Relaxed point defects in PCu3Se2S2 (Pmn21)

Each is one defect in a periodic cell, named by the atoms that it adds and removes. Nearby atoms may have rearranged, and its site needn't be the most stable one. Unless it was free, the lattice is the bulk crystal's, which may come from another functional.

One S vacancy (Cu24P8S15Se16, charge -2), loosely relaxed in r2SCAN:
63
Lattice="7.3701 6.5094 -6.2373 7.3701 -6.5094 -6.2373 -7.3701 6.5094 -6.2373" pbc="T T T"
Se 7.551 5.413 -16.487
Cu 5.724 4.239 -15.478
Cu 9.363 4.227 -15.428
Se 3.743 1.107 -13.441
Se 11.023 1.128 -13.365
Se 3.654 7.69 -13.327
Se 7.328 0.906 -13.206
Cu 1.726 2.199 -13.174
S 5.674 4.294 -13.209
S 9.115 4.302 -13.168
S 1.802 4.364 -13.199
S 1.741 10.843 -13.168
P 0.048 5.314 -12.502
P 7.386 5.285 -12.487
Cu 3.756 5.43 -12.528
Cu 5.453 2.242 -12.273
Cu 9.174 2.2 -12.305
Cu 1.76 8.734 -12.278
Se 7.404 -1.064 -10.205
Se -0.044 5.04 -10.242
Se 7.405 5.252 -10.237
Se 11.097 -1.021 -10.064
Se 3.8 5.646 -10.122
Se 3.756 -0.909 -10.049
S -2.125 2.239 -10.033
S 5.398 2.189 -10.024
S 9.304 2.206 -10.037
S -1.451 8.619 -10.023
S 1.855 8.631 -10.033
Cu 7.338 1.2 -9.467
P 3.537 1.314 -9.395
P 3.708 7.797 -9.41
Cu -0.665 0.791 -9.252
P 10.963 1.128 -9.349
Cu 0.193 7.254 -9.333
Cu 9.202 -2.313 -9.234
Cu 5.577 -2.2 -9.196
Cu 5.525 4.265 -9.155
Cu 9.36 4.354 -9.185
Cu -2.061 4.361 -9.089
Cu 1.882 4.997 -8.994
Se 7.384 0.871 -7.056
Se 3.73 1.191 -7.094
Se 7.19 -5.609 -6.987
S 5.691 -2.175 -6.954
Se 0.002 0.879 -7.027
S -1.705 4.312 -6.879
S 5.67 4.278 -6.911
S 1.735 4.351 -6.904
Cu 3.705 -1.069 -6.275
P 7.381 5.313 -6.261
P 0.004 5.342 -6.189
Cu -3.658 5.43 -6.189
Cu 3.734 5.389 -6.234
Cu -1.794 2.197 -6.062
Cu 1.844 2.243 -6.105
Cu 5.385 -4.187 -6.035
Cu 5.641 2.181 -6.01
Se 3.7 -0.794 -3.911
S 1.545 2.161 -3.878
S -1.878 2.198 -3.804
P 3.8 1.461 -3.287
Cu -0.144 0.954 -3.138

One Se vacancy (Cu24P8S16Se15, charge -2), loosely relaxed in r2SCAN:
63
Lattice="7.3701 6.5094 -6.2373 7.3701 -6.5094 -6.2373 -7.3701 6.5094 -6.2373" pbc="T T T"
Se 7.37 5.291 -16.553
P 3.71 7.682 -15.584
Cu 5.559 4.252 -15.38
Cu 9.188 4.253 -15.383
Se 3.608 1.336 -13.314
Se 11.127 1.337 -13.312
Se 3.846 7.471 -13.335
Se 7.372 0.86 -13.183
S 2.056 10.804 -13.183
S 5.714 4.211 -13.138
S 9.028 4.211 -13.142
S 1.671 4.285 -13.132
Cu 3.711 5.181 -12.64
P 7.373 5.467 -12.575
P -0.001 5.364 -12.429
Cu 1.512 2.108 -12.262
Cu 2.044 8.694 -12.334
Cu 5.584 2.117 -12.235
Cu 9.155 2.118 -12.235
Cu -0.002 1.154 -10.292
Se 7.365 5.28 -10.266
Se 7.371 -1.148 -10.242
Se 0.001 5.341 -10.174
Se 3.73 5.66 -10.199
Se 3.649 -0.906 -10.06
Se 11.096 -0.912 -10.064
S -1.964 8.685 -10.059
S 1.966 8.683 -10.057
S 9.342 2.149 -10.002
S -1.983 2.245 -10.034
S 1.979 2.247 -10.035
S 5.405 2.153 -10.001
P 3.662 1.18 -9.352
Cu 7.372 1.071 -9.311
Cu 0 7.606 -9.34
P -3.692 7.715 -9.341
P 3.693 7.711 -9.339
Cu 5.535 -2.191 -9.15
Cu 5.459 4.282 -9.185
Cu 9.276 4.277 -9.19
Cu -1.967 4.372 -9.193
Cu 1.967 4.37 -9.192
Cu 9.207 -2.188 -9.145
Se 3.521 0.955 -7.103
S -2.018 4.483 -6.968
S 2.015 4.488 -6.966
S 5.697 -2.223 -6.899
Se 7.372 0.995 -6.899
S 5.314 4.293 -6.941
Cu 3.658 -1.33 -6.397
P 7.372 4.969 -6.388
P -0.001 5.185 -6.317
Cu -3.731 5.661 -6.198
Cu 3.732 5.662 -6.198
Cu 5.326 2.181 -6.099
Cu 5.855 -4.397 -6.023
Cu -2.417 2.615 -5.92
Cu 2.418 2.616 -5.922
Se 3.639 -0.848 -3.958
S -1.958 2.229 -3.812
S 1.957 2.233 -3.812
Cu 0.001 1.046 -3.318
Se -0.001 0.669 -0.894

One Cu vacancy (Cu23P8S16Se16, charge -1), loosely relaxed in r2SCAN:
63
Lattice="7.3701 6.5094 -6.2373 7.3701 -6.5094 -6.2373 -7.3701 6.5094 -6.2373" pbc="T T T"
Se 7.371 5.542 -16.47
Cu 5.597 4.324 -15.447
Cu 9.146 4.323 -15.446
Se 3.699 1.153 -13.357
Se 11.047 1.153 -13.357
Se 3.674 7.683 -13.357
Se 7.371 0.883 -13.251
S 1.727 4.305 -13.177
S 5.651 4.312 -13.18
S 9.092 4.312 -13.178
S 1.724 10.832 -13.163
Cu 3.686 5.419 -12.555
P 7.372 5.345 -12.491
P 0.002 11.834 -12.431
Cu 1.843 2.213 -12.283
Cu 5.57 2.222 -12.299
Cu 9.175 2.219 -12.302
Cu 1.817 8.731 -12.299
Se 7.374 -1.185 -10.233
Se 0.003 5.319 -10.223
Se 7.372 5.365 -10.235
Se 3.689 -0.89 -10.106
Se 11.054 -0.891 -10.107
Se 3.678 5.613 -10.129
S 1.956 8.724 -10.051
S -2.033 2.181 -10.045
S 2.035 2.182 -10.046
S 5.478 2.183 -10.041
S 9.267 2.183 -10.044
S -1.954 8.724 -10.05
Cu 7.373 1.069 -9.409
P 3.713 1.229 -9.386
P 11.031 1.227 -9.384
Cu 0 7.596 -9.437
P 3.685 7.705 -9.372
Cu 5.487 -2.229 -9.195
Cu 9.258 -2.231 -9.194
Cu -1.881 4.267 -9.179
Cu 1.887 4.266 -9.177
Cu 5.507 4.302 -9.186
Cu 9.234 4.298 -9.182
Se 0.002 0.837 -7.13
Se 3.704 1.172 -7.121
Se 7.371 -5.591 -6.97
Se 7.372 0.883 -6.987
S 5.647 -2.203 -6.942
S -1.719 4.298 -6.934
S 1.724 4.298 -6.931
S 5.651 4.324 -6.93
Cu 3.686 -1.092 -6.317
Cu -3.677 5.404 -6.286
Cu 3.682 5.404 -6.285
P 7.372 -1.212 -6.239
P 0.002 5.301 -6.246
Cu -1.741 2.16 -6.103
Cu 1.75 2.158 -6.107
Cu 5.558 2.226 -6.061
Cu 5.53 -4.293 -6.044
Se 3.695 -0.898 -3.89
S -1.954 2.178 -3.838
S 1.959 2.179 -3.841
Cu 0.003 1.098 -3.145
P 3.689 1.194 -3.135

One P vacancy (Cu24P7S16Se16, charge -5), loosely relaxed in r2SCAN:
63
Lattice="7.3701 6.5094 -6.2373 7.3701 -6.5094 -6.2373 -7.3701 6.5094 -6.2373" pbc="T T T"
Se 7.374 5.386 -16.496
P 3.728 7.707 -15.605
Cu 5.529 4.256 -15.464
Cu 9.219 4.252 -15.465
Se 3.703 1.118 -13.364
Se 11.043 1.12 -13.365
Se 3.66 7.656 -13.371
Se 7.373 0.911 -13.217
S 1.815 4.337 -13.185
S 5.644 4.319 -13.193
S 9.098 4.317 -13.193
S 1.782 10.892 -13.23
Cu 3.691 5.323 -12.645
P 7.372 5.285 -12.504
Cu 1.689 8.799 -12.4
Cu 5.543 2.213 -12.314
Cu 9.203 2.212 -12.313
Cu 1.898 2.319 -12.322
Se -0.001 5.229 -10.356
Se 7.37 5.33 -10.237
Se 3.626 5.612 -10.169
Se 7.373 -1.123 -10.138
Se 3.69 -0.909 -10.12
Se 11.054 -0.909 -10.123
S 5.391 2.165 -10.069
S 9.348 2.167 -10.068
S 1.949 2.276 -10.052
S -1.962 8.668 -10.094
S 1.956 8.663 -10.096
S -1.953 2.274 -10.049
Cu -0.002 1.163 -9.469
P 3.642 1.199 -9.37
Cu 0.021 7.357 -9.426
P 3.685 7.683 -9.388
Cu 7.373 1.199 -9.167
Cu 5.426 4.295 -9.246
Cu 9.315 4.298 -9.245
Cu 5.48 -2.307 -9.121
Cu 9.271 -2.305 -9.121
Cu -1.702 4.354 -9.092
Cu 1.702 4.354 -9.095
Se 3.709 1.147 -7.136
Se 0 0.884 -7.028
S 5.587 4.385 -6.996
Se 7.375 -5.494 -6.929
S 5.553 -2.176 -6.947
Se 7.365 0.887 -6.873
S -1.731 4.328 -6.865
S 1.729 4.328 -6.866
Cu 3.678 -1.186 -6.406
Cu -3.684 5.417 -6.257
Cu 3.681 5.417 -6.26
P 7.371 5.364 -6.318
Cu 5.675 2.296 -6.157
Cu 5.485 -4.195 -6.082
Cu -1.837 2.191 -6.113
Cu 1.839 2.188 -6.114
P 0.002 5.337 -6.134
Se 3.745 -0.894 -3.929
S -1.953 2.161 -3.857
S 1.949 2.164 -3.858
P 3.686 1.178 -3.151
Cu 0 1.089 -3.109

One P vacancy (Cu24P7S16Se16, charge -3, atomic moments summing to 1.6 μB), loosely relaxed in r2SCAN:
63
Lattice="7.3701 6.5094 -6.2373 7.3701 -6.5094 -6.2373 -7.3701 6.5094 -6.2373" pbc="T T T"
Se 7.372 5.386 -16.49
P 3.714 7.714 -15.609
Cu 5.514 4.254 -15.461
Cu 9.229 4.252 -15.457
Se 3.67 1.14 -13.352
Se 11.075 1.142 -13.354
Se 3.656 7.701 -13.355
Se 7.37 0.916 -13.224
S 1.887 4.339 -13.22
S 5.641 4.325 -13.189
S 9.1 4.326 -13.187
S 1.716 10.833 -13.18
Cu 3.717 5.386 -12.6
P 7.37 5.306 -12.506
Cu 1.622 8.687 -12.368
Cu 5.533 2.212 -12.307
Cu 9.207 2.209 -12.31
Cu 1.864 2.344 -12.289
Se 0.003 5.204 -10.443
Se 7.369 -1.139 -10.182
Se 7.373 5.35 -10.246
Se 3.668 -0.892 -10.148
Se 11.071 -0.893 -10.146
S 5.406 2.187 -10.053
S 9.337 2.188 -10.056
Se 3.647 5.605 -10.128
S -1.944 8.648 -10.065
S 1.945 8.649 -10.066
S -1.96 2.285 -10.02
S 1.963 2.283 -10.02
Cu 0 1.164 -9.481
P 3.658 1.204 -9.372
Cu 0.01 7.288 -9.419
P 3.686 7.688 -9.385
Cu 7.373 1.158 -9.264
Cu 5.46 -2.246 -9.163
Cu 9.274 -2.247 -9.163
Cu 5.472 4.311 -9.204
Cu 9.276 4.311 -9.203
Cu -1.684 4.405 -9.109
Cu 1.689 4.404 -9.108
Se 3.714 1.194 -7.119
S 5.485 -2.168 -6.982
Se 7.369 0.746 -6.972
Se 0 0.894 -7.037
Se 7.371 -5.525 -6.945
S -1.722 4.317 -6.882
S 1.723 4.318 -6.88
S 5.654 4.325 -6.944
Cu 3.654 -1.121 -6.363
Cu -3.694 5.403 -6.324
Cu 3.694 5.406 -6.323
P 7.371 5.362 -6.278
P 0.001 5.333 -6.174
Cu 5.51 -4.164 -6.05
Cu -1.817 2.18 -6.09
Cu 1.816 2.179 -6.091
Cu 5.748 2.182 -6.132
Se 3.728 -0.903 -3.891
S -1.953 2.176 -3.84
S 1.954 2.177 -3.841
Cu 0.001 1.096 -3.133
P 3.686 1.181 -3.147

One P vacancy (Cu24P7S16Se16, charge -4, atomic moments summing to 0.8 μB), loosely relaxed in r2SCAN:
63
Lattice="7.3701 6.5094 -6.2373 7.3701 -6.5094 -6.2373 -7.3701 6.5094 -6.2373" pbc="T T T"
Se 7.374 5.394 -16.5
P 3.71 7.711 -15.606
Cu 5.526 4.261 -15.471
Cu 9.219 4.258 -15.468
Se 3.701 1.137 -13.361
Se 11.043 1.137 -13.362
Se 3.618 7.684 -13.353
Se 7.37 0.905 -13.233
S 1.857 4.318 -13.201
S 5.641 4.332 -13.197
S 9.1 4.332 -13.195
S 1.744 10.873 -13.207
Cu 3.703 5.351 -12.626
P 7.37 5.305 -12.506
Cu 1.603 8.747 -12.381
Cu 5.556 2.222 -12.318
Cu 9.186 2.22 -12.321
Cu 1.879 2.308 -12.319
Se 0.002 5.191 -10.388
Se 7.37 -1.107 -10.155
Se 7.373 5.341 -10.241
Se 3.624 5.609 -10.152
Se 3.691 -0.903 -10.127
Se 11.05 -0.904 -10.127
S 5.403 2.184 -10.068
S 9.339 2.183 -10.071
S -1.951 8.66 -10.075
S 1.943 8.654 -10.072
S -1.966 2.276 -10.037
S 1.966 2.276 -10.038
Cu 0 1.172 -9.481
P 3.662 1.202 -9.369
Cu 0.005 7.311 -9.437
P 3.681 7.687 -9.387
Cu 7.373 1.235 -9.178
Cu 5.44 4.315 -9.229
Cu 9.308 4.314 -9.231
Cu 5.503 -2.282 -9.143
Cu 9.238 -2.281 -9.144
Cu -1.699 4.368 -9.084
Cu 1.703 4.368 -9.081
Se 3.753 1.175 -7.116
S 5.512 -2.191 -6.964
Se 0 0.899 -7.04
S 5.627 4.364 -6.97
Se 7.371 -5.514 -6.942
Se 7.37 0.753 -6.911
S -1.729 4.32 -6.859
S 1.729 4.32 -6.855
Cu 3.667 -1.157 -6.389
Cu -3.689 5.428 -6.28
Cu 3.69 5.428 -6.279
P 7.372 5.368 -6.302
Cu 5.496 -4.201 -6.08
Cu -1.845 2.171 -6.111
Cu 1.845 2.169 -6.113
Cu 5.767 2.24 -6.144
P 0.001 5.332 -6.149
Se 3.752 -0.898 -3.915
S -1.957 2.163 -3.855
S 1.957 2.165 -3.856
Cu 0.001 1.094 -3.123
P 3.69 1.179 -3.15

One P vacancy (Cu24P7S16Se16, charge -2, atomic moments summing to 0.8 μB), loosely relaxed in r2SCAN:
63
Lattice="7.3701 6.5094 -6.2373 7.3701 -6.5094 -6.2373 -7.3701 6.5094 -6.2373" pbc="T T T"
Se 7.373 5.389 -16.48
P 3.701 7.715 -15.6
Cu 5.52 4.255 -15.462
Cu 9.223 4.251 -15.458
Se 3.675 1.151 -13.339
Se 11.069 1.153 -13.34
Se 3.631 7.709 -13.337
Se 7.368 0.9 -13.231
S 5.648 4.326 -13.187
S 9.092 4.326 -13.185
S 1.884 4.36 -13.202
S 1.711 10.828 -13.178
Cu 3.734 5.392 -12.616
P 7.371 5.319 -12.495
Cu 1.564 8.663 -12.409
Cu 5.555 2.207 -12.312
Cu 9.184 2.202 -12.317
Cu 1.859 2.346 -12.312
Se 0.001 5.199 -10.442
Se 7.369 -1.161 -10.175
Se 7.375 5.353 -10.228
Se 3.668 -0.884 -10.137
Se 11.069 -0.886 -10.134
S 5.414 2.189 -10.053
S 9.33 2.189 -10.057
Se 3.63 5.602 -10.136
S 1.934 8.647 -10.075
S -1.938 8.651 -10.078
S -1.971 2.274 -10.022
S 1.975 2.275 -10.024
Cu 0.001 1.167 -9.484
P 3.671 1.207 -9.363
Cu 0.003 7.296 -9.439
P 3.672 7.695 -9.376
Cu 7.372 1.152 -9.285
Cu 5.458 -2.239 -9.15
Cu 5.463 4.32 -9.209
Cu 9.289 4.318 -9.21
Cu 9.274 -2.24 -9.146
Cu -1.697 4.418 -9.105
Cu 1.701 4.421 -9.105
Se 3.741 1.202 -7.099
S 5.484 -2.151 -6.969
Se 7.37 0.658 -7.005
Se 0 0.909 -7.034
Se 7.371 -5.531 -6.949
S -1.725 4.317 -6.868
S 1.727 4.318 -6.867
S 5.66 4.322 -6.941
Cu 3.638 -1.115 -6.38
Cu -3.698 5.412 -6.319
Cu 3.699 5.416 -6.316
P 7.372 5.362 -6.266
Cu 5.808 2.158 -6.176
P 0.001 5.326 -6.17
Cu 5.515 -4.162 -6.072
Cu -1.828 2.173 -6.087
Cu 1.829 2.173 -6.087
Se 3.749 -0.905 -3.9
S -1.966 2.172 -3.834
S 1.967 2.175 -3.835
Cu 0.002 1.1 -3.139
P 3.701 1.188 -3.138

One interstitial S atom (Cu24P8S17Se16, charge -2), relaxed in r2SCAN:
65
Lattice="7.3701 6.5094 -6.2373 7.3701 -6.5094 -6.2373 -7.3701 6.5094 -6.2373" pbc="T T T"
Se 7.371 5.13 -16.52
Cu 5.402 4.283 -15.491
Cu 9.341 4.281 -15.49
Se 3.578 1.142 -13.294
Se 11.164 1.143 -13.293
S 5.643 4.286 -13.27
S 9.096 4.284 -13.269
Se 7.369 0.945 -13.179
S 1.787 4.56 -13.247
Se 3.754 7.681 -13.25
S 1.785 10.6 -13.056
P 7.37 5.299 -12.476
Cu 3.808 5.418 -12.479
Cu 5.467 2.236 -12.302
Cu 9.273 2.233 -12.303
Cu 2.062 2.613 -12.222
Cu 1.865 8.53 -12.169
S 0.003 1.842 -11.814
Se 7.369 -1.18 -10.205
Se -0.001 5.299 -10.207
Se 3.668 -0.792 -10.141
Se 11.066 -0.798 -10.138
Se 3.736 5.59 -10.077
S 5.568 2.203 -10.023
S 9.174 2.205 -10.025
S -1.967 8.625 -9.956
S 1.966 8.625 -9.957
S -2.234 2.272 -9.939
S 2.24 2.282 -9.941
Cu -0.027 0.947 -9.768
Se 7.37 5.486 -9.692
Cu 7.371 1.047 -9.339
P 3.847 1.275 -9.254
P 10.892 1.27 -9.254
Cu -0.001 7.523 -9.346
P 3.726 7.681 -9.326
Cu 5.423 -2.128 -9.243
Cu 9.31 -2.133 -9.237
Cu 5.48 4.242 -9.071
Cu 9.259 4.241 -9.067
Cu -1.898 4.338 -9.1
Cu 1.9 4.343 -9.098
Se 0 0.832 -7.353
S 5.581 -1.952 -7.014
Se 3.617 1.169 -7.012
Se 7.369 0.955 -6.933
S -1.707 4.333 -6.878
S 1.707 4.335 -6.876
S 5.585 4.09 -6.822
P 7.37 5.083 -6.299
Cu -3.715 5.373 -6.319
Cu 3.718 5.374 -6.317
Cu 3.562 -1.096 -6.241
P 7.369 -1.145 -6.247
P 0 5.366 -6.211
Cu -1.539 2.155 -6.09
Cu 1.541 2.154 -6.091
Cu 5.313 -3.898 -5.985
Cu 5.504 2.022 -5.932
Cu 0.001 1.259 -4.109
S -2.022 2.283 -3.858
S 2.024 2.282 -3.859
Se 3.634 -0.923 -3.839
P 3.646 1.169 -3.089
Se 0 0.404 -1.329

One interstitial S atom (Cu24P8S17Se16, charge -1, atomic moments summing to 0.7 μB), loosely relaxed in r2SCAN:
65
Lattice="7.3701 6.5094 -6.2373 7.3701 -6.5094 -6.2373 -7.3701 6.5094 -6.2373" pbc="T T T"
Se 7.373 5.159 -16.514
Cu 9.329 4.26 -15.46
Cu 5.443 4.254 -15.441
Se 3.573 1.122 -13.287
Se 11.168 1.139 -13.286
Se 3.777 7.7 -13.261
Se 7.364 0.952 -13.176
S 5.622 4.275 -13.207
S 9.1 4.264 -13.222
S 1.788 4.529 -13.226
S 1.766 10.591 -13.075
P 7.367 5.299 -12.519
P 0.01 5.376 -12.481
Cu 3.771 5.441 -12.493
Cu 5.453 2.208 -12.282
Cu 9.273 2.203 -12.288
Cu 2.078 2.576 -12.178
Cu 1.878 8.529 -12.169
S -0.006 1.746 -11.995
Se 7.381 -1.167 -10.202
Se 0.02 5.302 -10.21
Se 3.65 -0.806 -10.129
Se 11.105 -0.819 -10.13
Se 3.776 5.615 -10.072
S 5.52 2.188 -10.01
S 9.22 2.181 -10.015
Se 7.39 5.418 -10.01
S -1.968 8.627 -9.958
S 1.976 8.629 -9.956
S -2.189 2.318 -9.941
S 2.182 2.307 -9.916
Cu -0.212 1.006 -9.82
Cu 7.367 1.055 -9.338
P 10.94 1.242 -9.262
P 3.793 1.261 -9.257
Cu -0.002 7.527 -9.346
P -3.727 7.688 -9.316
P 3.737 7.694 -9.317
Cu 5.437 -2.099 -9.229
Cu 9.32 -2.116 -9.221
Cu 9.223 4.237 -9.081
Cu 5.552 4.255 -9.079
Cu -1.902 4.408 -9.097
Cu 1.956 4.404 -9.091
Se -0.005 0.835 -7.336
S 5.591 -1.94 -6.998
Se 3.606 1.166 -7.016
Se 7.379 0.964 -6.928
S -1.705 4.342 -6.871
S 1.707 4.34 -6.871
S 5.594 4.085 -6.838
P 7.367 5.037 -6.272
Cu -3.724 5.355 -6.303
Cu 3.708 5.369 -6.32
Cu 3.567 -1.095 -6.233
P 0.002 5.376 -6.205
Cu -1.536 2.173 -6.071
Cu 1.566 2.164 -6.091
Cu 5.294 -3.887 -5.984
Cu 5.5 2.021 -5.936
Cu 0.006 1.285 -4.031
Se 3.614 -0.91 -3.827
S -2.01 2.304 -3.836
S 2.023 2.292 -3.848
Se -0.022 0.362 -1.324

One interstitial Se atom (Cu24P8S16Se17, charge -2), relaxed in r2SCAN:
65
Lattice="7.3701 6.5094 -6.2373 7.3701 -6.5094 -6.2373 -7.3701 6.5094 -6.2373" pbc="T T T"
Se 7.369 4.503 -16.468
Cu 6.688 6.721 -15.63
Cu 9.465 4.343 -15.336
Cu 5.338 4.473 -15.316
Se 3.534 1.191 -13.386
Se 11.222 1.262 -13.265
Se 3.675 7.697 -13.252
Se 7.346 0.912 -13.169
Cu 1.283 2.156 -13.173
S 5.567 4.239 -13.116
S 9.181 4.217 -13.144
S 1.743 4.355 -13.138
S 1.72 10.856 -13.121
P 7.395 5.165 -12.528
Cu 3.69 5.429 -12.479
P 0.027 5.36 -12.426
P 0.026 12.036 -12.432
Cu 5.454 2.135 -12.267
Cu 9.245 2.113 -12.262
Cu 1.855 8.795 -12.176
Se 0.676 0.881 -11.222
Se 7.406 5.498 -10.284
Se 7.311 -1.215 -10.156
Se 0.004 5.348 -10.155
Se 10.952 -0.85 -10.117
Se 3.636 -0.709 -10.15
Se 3.852 5.651 -10.06
S -2.113 2.1 -10.029
S 5.622 2.184 -9.988
S 9.217 2.191 -9.994
S 2.41 2.595 -9.933
S -1.967 8.702 -9.935
S 2.033 8.668 -9.919
Cu 0.016 7.615 -9.35
Cu 7.414 1.008 -9.276
P 10.935 1.232 -9.28
P 3.825 1.373 -9.258
P 3.784 7.72 -9.308
Cu 9.202 -2.235 -9.14
Cu 5.301 -2.064 -9.073
Cu -1.837 4.178 -9.149
Cu 5.693 4.272 -9.103
Cu 9.171 4.308 -9.133
Cu 1.964 4.597 -9.03
Se 0.023 0.733 -7.215
Se 3.728 1.152 -7.014
S 5.724 -2.239 -6.858
Se 7.376 0.952 -6.881
S -1.722 4.311 -6.895
S 5.627 4.331 -6.864
S 1.713 4.364 -6.84
Cu -3.683 5.423 -6.352
Cu 3.76 -1.139 -6.311
Cu 3.709 5.479 -6.327
Cu 1.682 2.165 -6.188
P -0.024 5.331 -6.171
Cu 6.138 -4.405 -6.147
Cu -1.612 2.122 -6.127
Cu 5.526 2.288 -5.949
Cu 0.025 1.435 -4.075
S 2.124 2.277 -3.962
Se 3.696 -1.008 -3.874
S -2.045 2.392 -3.889
P 3.707 1.113 -3.159
Se -0.216 0.567 -1.712

One interstitial Se atom (Cu24P8S16Se17, charge -1, atomic moments summing to 0.8 μB), loosely relaxed in r2SCAN:
65
Lattice="7.3701 6.5094 -6.2373 7.3701 -6.5094 -6.2373 -7.3701 6.5094 -6.2373" pbc="T T T"
Se 7.377 4.571 -16.455
Cu 6.668 6.734 -15.647
Cu 9.481 4.338 -15.335
Cu 5.338 4.424 -15.322
Se 3.556 1.203 -13.383
Se 11.193 1.261 -13.265
Se 3.674 7.7 -13.257
Se 7.341 0.908 -13.166
Cu 1.285 2.172 -13.241
S 9.153 4.237 -13.137
S 5.595 4.251 -13.108
S 1.743 4.363 -13.117
S 1.729 10.858 -13.126
P 7.391 5.2 -12.547
Cu 3.7 5.442 -12.47
P 0.018 5.364 -12.415
P 0.026 11.998 -12.443
Cu 9.223 2.124 -12.267
Cu 5.47 2.142 -12.245
Cu 1.853 8.793 -12.177
Se 0.648 0.889 -11.303
Se 7.434 5.443 -10.329
Se 7.33 -1.208 -10.152
Se 0.013 5.345 -10.15
Se 10.953 -0.867 -10.097
Se 3.658 -0.716 -10.141
Se 3.844 5.651 -10.058
S -2.106 2.094 -10.017
S 5.609 2.19 -9.972
S 9.227 2.184 -9.999
S 2.37 2.56 -9.911
S -1.959 8.7 -9.945
S 2.022 8.672 -9.92
Cu 7.411 1.016 -9.277
P 10.93 1.22 -9.277
P 3.816 1.362 -9.254
Cu 0.013 7.609 -9.345
P 3.769 7.721 -9.309
Cu 9.199 -2.265 -9.119
Cu 5.34 -2.072 -9.086
Cu -1.831 4.177 -9.15
Cu 5.689 4.297 -9.121
Cu 9.199 4.291 -9.138
Cu 1.969 4.578 -9.022
Se 0.011 0.765 -7.202
Se 3.732 1.152 -7.011
S 5.718 -2.236 -6.86
Se 7.381 0.95 -6.881
S -1.718 4.316 -6.893
S 5.639 4.334 -6.88
S 1.725 4.369 -6.831
Cu 3.747 -1.138 -6.292
Cu -3.677 5.437 -6.34
Cu 3.728 5.481 -6.299
Cu 6.08 -4.431 -6.201
Cu 1.692 2.173 -6.187
P -0.017 5.329 -6.164
Cu -1.637 2.142 -6.099
Cu 5.54 2.29 -5.963
Cu 0.012 1.388 -4.057
S 2.125 2.262 -3.96
Se 3.704 -0.998 -3.866
S -2.05 2.385 -3.878
P 3.716 1.118 -3.153
Se -0.228 0.608 -1.703

One interstitial Cu atom (Cu25P8S16Se16, charge +1), relaxed in r2SCAN:
65
Lattice="7.3701 6.5094 -6.2373 7.3701 -6.5094 -6.2373 -7.3701 6.5094 -6.2373" pbc="T T T"
Se 7.32 5.323 -16.472
Cu 5.489 4.262 -15.388
Cu 9.211 4.295 -15.43
Se 3.708 1.434 -13.408
Se 7.446 0.873 -13.26
Se 11.062 1.171 -13.347
Se 3.69 7.655 -13.347
S 1.686 4.307 -13.159
S 9.084 4.312 -13.182
S 1.516 10.73 -13.208
S 5.648 4.262 -13.143
Cu 3.68 5.383 -12.563
P 7.354 5.304 -12.488
Cu 9.209 2.233 -12.288
Cu 1.841 8.678 -12.273
Cu 5.706 2.117 -12.218
Cu 1.637 2.227 -12.227
Se 7.384 -1.174 -10.236
Se 3.663 -0.873 -10.165
Se -0.015 5.355 -10.238
Se 7.339 5.354 -10.248
Se 11.048 -0.906 -10.096
Se 3.672 5.625 -10.139
S -1.962 8.693 -10.093
S -1.968 2.2 -10.034
S 1.935 2.199 -10.004
S 5.4 2.191 -10.005
S 9.322 2.184 -10.047
S 1.961 8.71 -10.042
Cu -0.026 1.078 -9.421
Cu 7.37 1.08 -9.427
P 11.048 1.187 -9.358
Cu -0.001 7.615 -9.443
P 3.684 7.706 -9.363
P 3.669 1.198 -9.343
Cu 5.483 -2.193 -9.197
Cu 9.232 -2.233 -9.169
Cu -1.879 4.311 -9.195
Cu 1.878 4.315 -9.196
Cu 5.46 4.308 -9.194
Cu 9.178 4.278 -9.2
Se 3.655 1.105 -7.109
Se 7.27 -5.666 -7.036
S 5.625 -2.184 -6.95
Se -0.047 0.886 -7.004
Se 7.377 0.904 -7.008
S -1.626 4.317 -6.954
S 1.788 4.287 -6.942
S 5.462 4.276 -6.941
Cu -5.234 6.318 -6.479
Cu 3.667 -1.147 -6.285
Cu 3.635 5.446 -6.267
P 7.342 -1.18 -6.245
P 7.191 5.215 -6.246
P 0.1 5.282 -6.248
Cu 1.784 2.178 -6.09
Cu 5.529 2.169 -6.104
Cu -2.842 5.982 -6.124
Cu 5.522 -4.248 -6.038
Cu -1.838 2.236 -6.048
Se 3.648 -0.929 -3.856
S -1.973 2.214 -3.809
S 1.948 2.19 -3.843
Cu -0.016 1.114 -3.234
P 3.686 1.191 -3.208
